Relaxed crystal structures

NaSr3SiS3 (P-42m), relaxed in r2SCAN:
{"group": "P-42m", "cell": {"a": 6.026, "c": 23.705}, "sites": [["Na", "4n", 0.3037, 0.3037, 0.0687], ["Si", "4n", 0.1421, 0.1421, 0.9639], ["S", "4n", 0.2628, 0.2628, 0.1829], ["Sr", "4n", 0.2377, 0.2377, 0.8189], ["Sr", "4n", 0.2534, 0.2534, 0.3089], ["S", "4n", 0.2461, 0.2461, 0.6916], ["S", "4n", 0.2508, 0.2508, 0.4364], ["Sr", "4n", 0.2493, 0.2493, 0.5639]]}

KBa3SiS3 (I-43m), relaxed in r2SCAN:
{"group": "I-43m", "cell": {"a": 12.839}, "sites": [["K", "8c", 0.1547, 0.1547, 0.1547], ["Si", "8c", 0.9333, 0.9333, 0.9333], ["S", "24g", 0.1316, 0.1316, 0.3913], ["Ba", "24g", 0.882, 0.882, 0.6287]]}

NaBa4SiS4 (I-4), relaxed in r2SCAN:
{"group": "I-4", "cell": {"a": 14.448, "c": 12.738}, "sites": [["Ba", "8g", 0.1885, 0.0648, 0.1535], ["Si", "8g", 0.9206, 0.9753, 0.9331], ["S", "8g", 0.1494, 0.0473, 0.3854], ["S", "8g", 0.3575, 0.944, 0.1249], ["S", "8g", 0.2556, 0.2609, 0.1289], ["S", "8g", 0.5526, 0.8502, 0.8717], ["Ba", "8g", 0.8511, 0.9535, 0.6274], ["Ba", "8g", 0.6446, 0.0602, 0.8758], ["Na", "8g", 0.7441, 0.7288, 0.8954], ["Ba", "8g", 0.5519, 0.849, 0.1192]]}

KBa3SrSiS4 (I-4), relaxed in r2SCAN:
{"group": "I-4", "cell": {"a": 14.352, "c": 12.798}, "sites": [["Sr", "8g", 0.1822, 0.0658, 0.1548], ["Si", "8g", 0.9198, 0.974, 0.9336], ["S", "8g", 0.147, 0.0469, 0.3777], ["S", "8g", 0.3504, 0.9582, 0.1253], ["S", "8g", 0.2529, 0.2531, 0.1344], ["S", "8g", 0.5442, 0.8518, 0.8721], ["Ba", "8g", 0.8495, 0.9501, 0.6217], ["Ba", "8g", 0.649, 0.0547, 0.8761], ["K", "8g", 0.7531, 0.7509, 0.8847], ["Ba", "8g", 0.5472, 0.8489, 0.1217]]}

Na2Ba7Si2S7 (P31m), relaxed in r2SCAN:
{"group": "P31m", "cell": {"a": 7.775, "c": 21.509}, "sites": [["S", "2b", "1/3", "2/3", 0], ["Ba", "3c", 0.6658, 0, 0.078], ["S", "3c", 0.3326, 0, 0.166], ["Ba", "1a", 0, 0, 0.2525], ["Ba", "2b", "1/3", "2/3", 0.2521], ["S", "3c", 0.6666, 0, 0.3402], ["Ba", "3c", 0.3336, 0, 0.4265], ["S", "1a", 0, 0, 0.5146], ["S", "2b", "1/3", "2/3", 0.5145], ["Ba", "3c", 0.6674, 0, 0.6009], ["S", "3c", 0.3432, 0, 0.6888], ["Na", "1a", 0, 0, 0.7413], ["Ba", "2b", "1/3", "2/3", 0.774], ["Si", "3c", 0.8187, 0, 0.8666], ["Na", "3c", 0.4027, 0, 0.9358], ["Si", "1a", 0, 0, 0.9577]]}

NaBa4SiS4 (C2), relaxed in r2SCAN:
{"group": "C2", "cell": {"a": 14.209, "b": 6.413, "c": 27.822, "beta": 89.4}, "sites": [["Na", "4c", 0.1907, 0.306, 0.0277], ["Na", "4c", 0.9493, 0.6918, 0.0788], ["Si", "4c", 0.0787, 0.9298, 0.0153], ["Si", "4c", 0.9707, 0.2007, 0.0408], ["Ba", "4c", 0.2567, 0.7328, 0.1132], ["S", "4c", 0.2652, 0.2319, 0.1151], ["Ba", "4c", 0.0619, 0.2085, 0.1602], ["S", "4c", 0.0612, 0.7064, 0.164], ["Ba", "4c", 0.3601, 0.2196, 0.2153], ["S", "4c", 0.3587, 0.7208, 0.2125], ["Ba", "4c", 0.157, 0.7127, 0.2663], ["S", "4c", 0.1562, 0.2121, 0.2657], ["Ba", "4c", 0.4559, 0.716, 0.3178], ["S", "4c", 0.456, 0.2163, 0.319], ["Ba", "4c", 0.2537, 0.2138, 0.37], ["S", "4c", 0.2544, 0.7137, 0.37], ["Ba", "4c", 0.5526, 0.2146, 0.4223], ["S", "4c", 0.5523, 0.7148, 0.4219], ["Ba", "4c", 0.3509, 0.7141, 0.4739], ["S", "4c", 0.3506, 0.2142, 0.4739]]}

NaSr4SiS4 (C2), relaxed in r2SCAN:
{"group": "C2", "cell": {"a": 13.445, "b": 6.033, "c": 26.569, "beta": 89.41}, "sites": [["Na", "4c", 0.1895, 0.32, 0.0273], ["Na", "4c", 0.9462, 0.6653, 0.0836], ["Si", "4c", 0.0832, 0.886, 0.0162], ["Si", "4c", 0.9687, 0.1699, 0.0429], ["Sr", "4c", 0.2527, 0.7207, 0.1199], ["S", "4c", 0.2582, 0.2192, 0.1213], ["Sr", "4c", 0.0595, 0.1977, 0.1676], ["S", "4c", 0.0585, 0.6974, 0.1709], ["Sr", "4c", 0.357, 0.2093, 0.2203], ["S", "4c", 0.3571, 0.7098, 0.218], ["Sr", "4c", 0.1553, 0.7032, 0.2711], ["S", "4c", 0.1548, 0.2029, 0.2707], ["Sr", "4c", 0.4544, 0.7064, 0.3214], ["S", "4c", 0.454, 0.2065, 0.3221], ["Sr", "4c", 0.2528, 0.2047, 0.3727], ["S", "4c", 0.2534, 0.7046, 0.3726], ["Sr", "4c", 0.5518, 0.2055, 0.4237], ["S", "4c", 0.5517, 0.7055, 0.4235], ["Sr", "4c", 0.3507, 0.7052, 0.4745], ["S", "4c", 0.3505, 0.2051, 0.4746]]}

NaSr4SiS4 (C2), relaxed in r2SCANh:
{"group": "C2", "cell": {"a": 13.442, "b": 6.031, "c": 26.564, "beta": 89.41}, "sites": [["Na", "4c", 0.1898, 0.32, 0.0274], ["Na", "4c", 0.9462, 0.6657, 0.0837], ["Si", "4c", 0.0829, 0.8869, 0.0162], ["Si", "4c", 0.9686, 0.1707, 0.0429], ["Sr", "4c", 0.2527, 0.7212, 0.1199], ["S", "4c", 0.2582, 0.2197, 0.1214], ["Sr", "4c", 0.0595, 0.1981, 0.1677], ["S", "4c", 0.0585, 0.6979, 0.171], ["Sr", "4c", 0.357, 0.2097, 0.2204], ["S", "4c", 0.3572, 0.7102, 0.218], ["Sr", "4c", 0.1554, 0.7036, 0.2712], ["S", "4c", 0.1549, 0.2033, 0.2708], ["Sr", "4c", 0.4544, 0.7068, 0.3214], ["S", "4c", 0.4541, 0.2069, 0.3222], ["Sr", "4c", 0.2528, 0.2051, 0.3727], ["S", "4c", 0.2534, 0.7051, 0.3726], ["Sr", "4c", 0.5518, 0.206, 0.4237], ["S", "4c", 0.5517, 0.706, 0.4235], ["Sr", "4c", 0.3507, 0.7056, 0.4745], ["S", "4c", 0.3505, 0.2056, 0.4746]]}

NaLiSr8Si2S8 (C2), relaxed in r2SCANh:
{"group": "C2", "cell": {"a": 13.455, "b": 6.04, "c": 26.231, "beta": 90.11}, "sites": [["Li", "4c", 0.1678, 0.2536, 0.0366], ["Na", "4c", 0.9363, 0.6606, 0.0803], ["Si", "4c", 0.0795, 0.891, 0.0187], ["Si", "4c", 0.9624, 0.1787, 0.0416], ["Sr", "4c", 0.2419, 0.7194, 0.1131], ["S", "4c", 0.2485, 0.2226, 0.1159], ["Sr", "4c", 0.0509, 0.1971, 0.1646], ["S", "4c", 0.0505, 0.6971, 0.1679], ["Sr", "4c", 0.3498, 0.2097, 0.2169], ["S", "4c", 0.3493, 0.7104, 0.2141], ["Sr", "4c", 0.15, 0.7034, 0.2685], ["S", "4c", 0.1495, 0.2031, 0.2683], ["Sr", "4c", 0.4497, 0.7069, 0.3191], ["S", "4c", 0.4494, 0.2071, 0.3199], ["Sr", "4c", 0.2498, 0.2051, 0.3713], ["S", "4c", 0.2503, 0.705, 0.3712], ["Sr", "4c", 0.5498, 0.206, 0.4227], ["S", "4c", 0.5497, 0.706, 0.4225], ["Sr", "4c", 0.3501, 0.7056, 0.4743], ["S", "4c", 0.35, 0.2056, 0.4743]]}

Na2BaSr6Si2S7 (P21/m), relaxed in r2SCANh:
{"group": "P2_1/m", "cell": {"a": 7.397, "b": 12.842, "c": 20.849, "beta": 89.98}, "sites": [["Si", "2e", 0.9011, 0.25, 0.8841], ["Si", "2e", 0.0855, 0.25, 0.9796], ["Si", "4f", 0.8016, 0.3439, 0.9783], ["Na", "2e", 0.4806, 0.25, 0.9056], ["Na", "4f", 0.1011, 0.4587, 0.9064], ["Na", "2e", 0.9065, 0.25, 0.1106], ["Ba", "4f", 0.393, 0.4167, 0.0818], ["S", "2e", 0.5699, 0.25, 0.1693], ["S", "4f", 0.0824, 0.4121, 0.1738], ["S", "4f", 0.5898, 0.5762, 0.1668], ["Sr", "2e", 0.2475, 0.25, 0.2545], ["Sr", "2e", 0.7478, 0.75, 0.2451], ["Sr", "4f", 0.7485, 0.415, 0.2514], ["Sr", "4f", 0.2555, 0.5795, 0.2472], ["S", "2e", 0.913, 0.25, 0.3367], ["S", "2e", 0.4173, 0.75, 0.3288], ["S", "4f", 0.4162, 0.4185, 0.3353], ["S", "4f", 0.9198, 0.5867, 0.3306], ["Sr", "2e", 0.5813, 0.25, 0.4182], ["Sr", "2e", 0.0855, 0.75, 0.415], ["Sr", "4f", 0.082, 0.4177, 0.417], ["Sr", "4f", 0.5852, 0.5842, 0.4158], ["S", "2e", 0.2475, 0.25, 0.5011], ["S", "4f", 0.7487, 0.4169, 0.5006]]}

Na2Ba7Si2S7 (P21/m), relaxed in r2SCANh:
{"group": "P2_1/m", "cell": {"a": 7.846, "b": 13.546, "c": 21.789, "beta": 95.54}, "sites": [["Si", "2e", 0.9946, 0.25, 0.8733], ["Si", "2e", 0.2057, 0.25, 0.9612], ["Si", "4f", 0.9402, 0.3389, 0.9653], ["Na", "2e", 0.594, 0.25, 0.9103], ["Na", "4f", 0.2001, 0.4422, 0.8929], ["Na", "2e", 0.8118, 0.25, 0.0974], ["Ba", "4f", 0.2655, 0.4234, 0.0795], ["S", "2e", 0.4757, 0.25, 0.1531], ["S", "4f", -0.0127, 0.4097, 0.1648], ["S", "4f", 0.4963, 0.5756, 0.1592], ["Ba", "2e", 0.1799, 0.25, 0.247], ["Ba", "2e", 0.6778, 0.75, 0.2391], ["Ba", "4f", 0.6757, 0.4121, 0.2438], ["Ba", "4f", 0.1851, 0.5812, 0.2416], ["S", "2e", 0.8674, 0.25, 0.332], ["S", "2e", 0.3721, 0.75, 0.3257], ["S", "4f", 0.3695, 0.418, 0.3305], ["S", "4f", 0.8714, 0.5852, 0.3261], ["Ba", "2e", 0.5583, 0.25, 0.4164], ["Ba", "2e", 0.0613, 0.75, 0.4126], ["Ba", "4f", 0.058, 0.4176, 0.4146], ["Ba", "4f", 0.5624, 0.5838, 0.4136], ["S", "2e", 0.2466, 0.25, 0.5009], ["S", "4f", 0.7486, 0.4168, 0.5008]]}

Na2Ba7Si2S7 (P21/m), relaxed in r2SCAN:
{"group": "P2_1/m", "cell": {"a": 7.847, "b": 13.552, "c": 21.794, "beta": 95.51}, "sites": [["Si", "2e", 0.994, 0.25, 0.8733], ["Si", "2e", 0.2054, 0.25, 0.9612], ["Si", "4f", 0.9397, 0.339, 0.9654], ["Na", "2e", 0.5942, 0.25, 0.9103], ["Na", "4f", 0.1995, 0.4415, 0.8927], ["Na", "2e", 0.8124, 0.25, 0.0968], ["Ba", "4f", 0.2659, 0.4236, 0.0792], ["S", "2e", 0.4761, 0.25, 0.1527], ["S", "4f", 0.9874, 0.4097, 0.1645], ["S", "4f", 0.4966, 0.5758, 0.1591], ["Ba", "2e", 0.18, 0.25, 0.2467], ["Ba", "2e", 0.6781, 0.75, 0.2391], ["Ba", "4f", 0.6758, 0.412, 0.2435], ["Ba", "4f", 0.1853, 0.5812, 0.2416], ["S", "2e", 0.8676, 0.25, 0.3318], ["S", "2e", 0.3723, 0.75, 0.3256], ["S", "4f", 0.3696, 0.418, 0.3303], ["S", "4f", 0.8715, 0.5851, 0.3261], ["Ba", "2e", 0.5583, 0.25, 0.4163], ["Ba", "2e", 0.0613, 0.75, 0.4126], ["Ba", "4f", 0.0581, 0.4175, 0.4146], ["Ba", "4f", 0.5625, 0.5838, 0.4136], ["S", "2e", 0.2467, 0.25, 0.5009], ["S", "4f", 0.7486, 0.4168, 0.5008]]}
